Relaxed surfaces of TbRu4P12 (Im-3)

Miller indices refer to the conventional cell with roughly a = 8.1 Å. A slab's termination, or an adsorbate's site, needn't be the most stable one. Unless it was free, the lattice is the bulk crystal's, which may come from another functional.

A (100) slab (24 P, 8 Ru and 2 Tb atoms), relaxed in RPBE with the first 17 atoms held:
34
Lattice="8.1199 0 0 0 8.1199 0 0 0 22.3386" pbc="T T F"
P 2.956 0 6.641
P 5.164 0 6.641
P 4.06 2.984 6.655
P 4.06 5.136 6.655
Ru 2.075 2.01 7.396
Ru 6.045 2.01 7.396
Ru 2.075 6.109 7.396
Ru 6.045 6.109 7.396
P 0 1.161 8.177
P 1.162 4.06 8.177
P 6.958 4.06 8.177
P 0 6.959 8.177
P 2.899 1.162 9.339
P 5.221 1.162 9.339
Tb 4.06 4.06 9.339
P 2.899 6.958 9.339
P 5.221 6.958 9.339
P 0 1.208 10.47
P 1.154 4.06 10.517
P 6.966 4.06 10.517
P 0 6.912 10.47
Ru 2.027 2.014 11.432
Ru 6.093 2.014 11.432
Ru 2.027 6.106 11.432
Ru 6.093 6.106 11.432
P 4.06 3.007 12.038
P 4.06 5.113 12.038
P 2.988 0 12.08
P 5.132 0 12.08
Tb 0 0 12.917
P 1.107 2.932 13.438
P 7.013 2.932 13.438
P 1.107 5.188 13.438
P 7.013 5.188 13.438

A (100) slab (24 P, 8 Ru and 2 Tb atoms), relaxed in RPBE with the first 17 atoms held:
34
Lattice="8.1199 0 0 0 8.1199 0 0 0 22.3386" pbc="T T F"
P 1.11 2.935 6.431
P 7.01 2.935 6.431
P 1.11 5.185 6.431
P 7.01 5.185 6.431
Tb 0 0 6.877
P 2.99 0 7.784
P 5.13 0 7.784
P 4.06 3.008 7.836
P 4.06 5.112 7.836
Ru 2.03 2.03 8.47
Ru 6.09 2.03 8.47
Ru 2.03 6.09 8.47
Ru 6.09 6.09 8.47
P 0 1.161 9.338
P 1.162 4.06 9.339
P 6.958 4.06 9.339
P 0 6.959 9.338
P 2.874 1.184 10.537
P 5.246 1.184 10.537
Tb 4.06 4.06 10.541
P 2.874 6.936 10.537
P 5.246 6.936 10.537
P 0 1.131 11.68
P 1.147 4.06 11.674
P 6.973 4.06 11.674
P 0 6.989 11.68
Ru 2.064 2.015 12.473
Ru 6.056 2.015 12.473
Ru 2.064 6.105 12.473
Ru 6.056 6.105 12.473
P 2.958 0 13.225
P 5.161 0 13.225
P 4.06 2.984 13.214
P 4.06 5.136 13.214

A (100) slab with H added as an adsorbate (1 H, 24 P, 8 Ru and 2 Tb atoms), relaxed in RPBE with the first 17 atoms held:
35
Lattice="8.1199 0 0 0 8.1199 0 0 0 22.3386" pbc="T T F"
P 2.956 0 6.641
P 5.164 0 6.641
P 4.06 2.984 6.655
P 4.06 5.136 6.655
Ru 2.075 2.01 7.396
Ru 6.045 2.01 7.396
Ru 2.075 6.109 7.396
Ru 6.045 6.109 7.396
P 0 1.161 8.177
P 1.162 4.06 8.177
P 6.958 4.06 8.177
P 0 6.959 8.177
P 2.899 1.162 9.339
P 5.221 1.162 9.339
Tb 4.06 4.06 9.339
P 2.899 6.958 9.339
P 5.221 6.958 9.339
P 0.005 1.215 10.468
P 1.151 4.08 10.513
P 6.966 4.051 10.501
P 0 6.902 10.467
Ru 2.038 2.022 11.47
Ru 6.113 2.026 11.451
Ru 2.008 6.11 11.452
Ru 6.113 6.088 11.462
P 4.08 3.013 12.041
P 4.056 5.119 12.038
P 3.014 0 12.122
P 5.153 0.005 12.143
Tb 0.053 0.002 12.865
P 0.97 3.148 13.144
P 6.993 5.178 13.412
P 6.946 2.902 13.523
P 1.174 5.31 13.616
H 6.461 5.589 14.686

A (100) slab with H added as an adsorbate (1 H, 24 P, 8 Ru and 2 Tb atoms), relaxed in RPBE with the first 17 atoms held:
35
Lattice="8.1199 0 0 0 8.1199 0 0 0 22.3386" pbc="T T F"
P 2.956 0 6.641
P 5.164 0 6.641
P 4.06 2.984 6.655
P 4.06 5.136 6.655
Ru 2.075 2.01 7.396
Ru 6.045 2.01 7.396
Ru 2.075 6.109 7.396
Ru 6.045 6.109 7.396
P 0 1.161 8.177
P 1.162 4.06 8.177
P 6.958 4.06 8.177
P 0 6.959 8.177
P 2.899 1.162 9.339
P 5.221 1.162 9.339
Tb 4.06 4.06 9.339
P 2.899 6.958 9.339
P 5.221 6.958 9.339
P 0.006 1.186 10.44
P 1.164 4.068 10.532
P 6.964 4.081 10.496
P 8.118 6.908 10.476
Ru 2.016 2.013 11.413
Ru 6.098 2.022 11.42
Ru 6.093 6.085 11.443
Ru 2.032 6.099 11.451
P 3.009 0.007 12.047
P 4.052 3.002 12.05
P 4.048 5.108 12.052
P 5.133 8.116 12.105
Tb 8.071 0.072 12.955
P 7.422 3.021 13.034
P 7.036 5.114 13.502
P 1.012 5.789 13.604
P 1.178 2.408 13.769
H 1.614 5.109 14.698

A (100) slab (24 P, 8 Ru and 2 Tb atoms), relaxed in RPBE with the first 17 atoms held:
34
Lattice="8.1199 0 0 0 8.1199 0 0 0 22.3386" pbc="T T F"
P 2.956 0 6.641
P 5.164 0 6.641
P 4.06 2.984 6.655
P 4.06 5.136 6.655
Ru 2.075 2.01 7.396
Ru 6.045 2.01 7.396
Ru 2.075 6.109 7.396
Ru 6.045 6.109 7.396
P 0 1.161 8.177
P 1.162 4.06 8.177
P 6.958 4.06 8.177
P 0 6.959 8.177
P 2.899 1.162 9.339
P 5.221 1.162 9.339
Tb 4.06 4.06 9.339
P 2.899 6.958 9.339
P 5.221 6.958 9.339
P 0.004 1.193 10.485
P 1.155 4.085 10.503
P 6.959 4.062 10.509
P 0.013 6.902 10.463
Ru 6.105 2.025 11.444
Ru 2.035 6.106 11.417
Ru 2.037 2.022 11.461
Ru 6.123 6.09 11.454
P 4.074 5.12 12.029
P 5.139 0.002 12.085
P 4.074 3.016 12.052
P 2.999 8.117 12.145
Tb 8.077 8.018 12.91
P 0.931 3.221 13.031
P 6.97 2.985 13.477
P 1.184 5.309 13.588
P 6.926 5.322 13.608

A (100) slab with CH3 added as an adsorbate (1 C, 3 H, 24 P, 8 Ru and 2 Tb atoms), relaxed in RPBE with the first 17 atoms held:
38
Lattice="8.1199 0 0 0 8.1199 0 0 0 22.3386" pbc="T T F"
P 2.956 0 6.641
P 5.164 0 6.641
P 4.06 2.984 6.655
P 4.06 5.136 6.655
Ru 2.075 2.01 7.396
Ru 6.045 2.01 7.396
Ru 2.075 6.109 7.396
Ru 6.045 6.109 7.396
P 0 1.161 8.177
P 1.162 4.06 8.177
P 6.958 4.06 8.177
P 0 6.959 8.177
P 2.899 1.162 9.339
P 5.221 1.162 9.339
Tb 4.06 4.06 9.339
P 2.899 6.958 9.339
P 5.221 6.958 9.339
P 8.117 1.22 10.469
P 6.968 4.038 10.512
P 1.154 4.067 10.504
P 8.118 6.902 10.465
Ru 6.107 2.01 11.449
Ru 2.01 6.094 11.447
Ru 2.003 2.033 11.475
Ru 6.083 6.094 11.466
P 4.062 3.001 12.033
P 4.041 5.106 12.039
P 2.968 8.113 12.135
P 5.106 8.118 12.122
Tb 8.061 8.113 12.856
P 7.147 4.969 13.151
P 1.136 2.934 13.451
P 1.173 5.216 13.512
P 6.949 2.802 13.609
C 1.819 2.417 15.113
H 1.746 1.325 15.249
H 2.882 2.687 15.155
H 1.272 2.92 15.92

A (100) slab with CH3 added as an adsorbate (1 C, 3 H, 24 P, 8 Ru and 2 Tb atoms), relaxed in RPBE with the first 17 atoms held:
38
Lattice="8.1199 0 0 0 8.1199 0 0 0 22.3386" pbc="T T F"
P 1.11 2.935 6.431
P 7.01 2.935 6.431
P 1.11 5.185 6.431
P 7.01 5.185 6.431
Tb 0 0 6.877
P 2.99 0 7.784
P 5.13 0 7.784
P 4.06 3.008 7.836
P 4.06 5.112 7.836
Ru 2.03 2.03 8.47
Ru 6.09 2.03 8.47
Ru 2.03 6.09 8.47
Ru 6.09 6.09 8.47
P 0 1.161 9.338
P 1.162 4.06 9.339
P 6.958 4.06 9.339
P 0 6.959 9.338
P 2.865 1.191 10.545
P 5.239 1.175 10.53
Tb 4.047 4.06 10.522
P 2.865 6.929 10.545
P 5.239 6.945 10.53
P 0.01 1.127 11.684
P 1.157 4.06 11.672
P 6.988 4.06 11.701
P 0.01 6.993 11.684
Ru 2.07 2.015 12.468
Ru 6.062 1.988 12.481
Ru 2.07 6.105 12.468
Ru 6.062 6.132 12.481
P 5.209 0 13.239
P 4.067 2.971 13.203
P 4.067 5.149 13.203
P 2.895 0 13.473
C 2.651 0 15.333
H 1.573 0 15.544
H 3.103 0.898 15.775
H 3.103 7.223 15.776
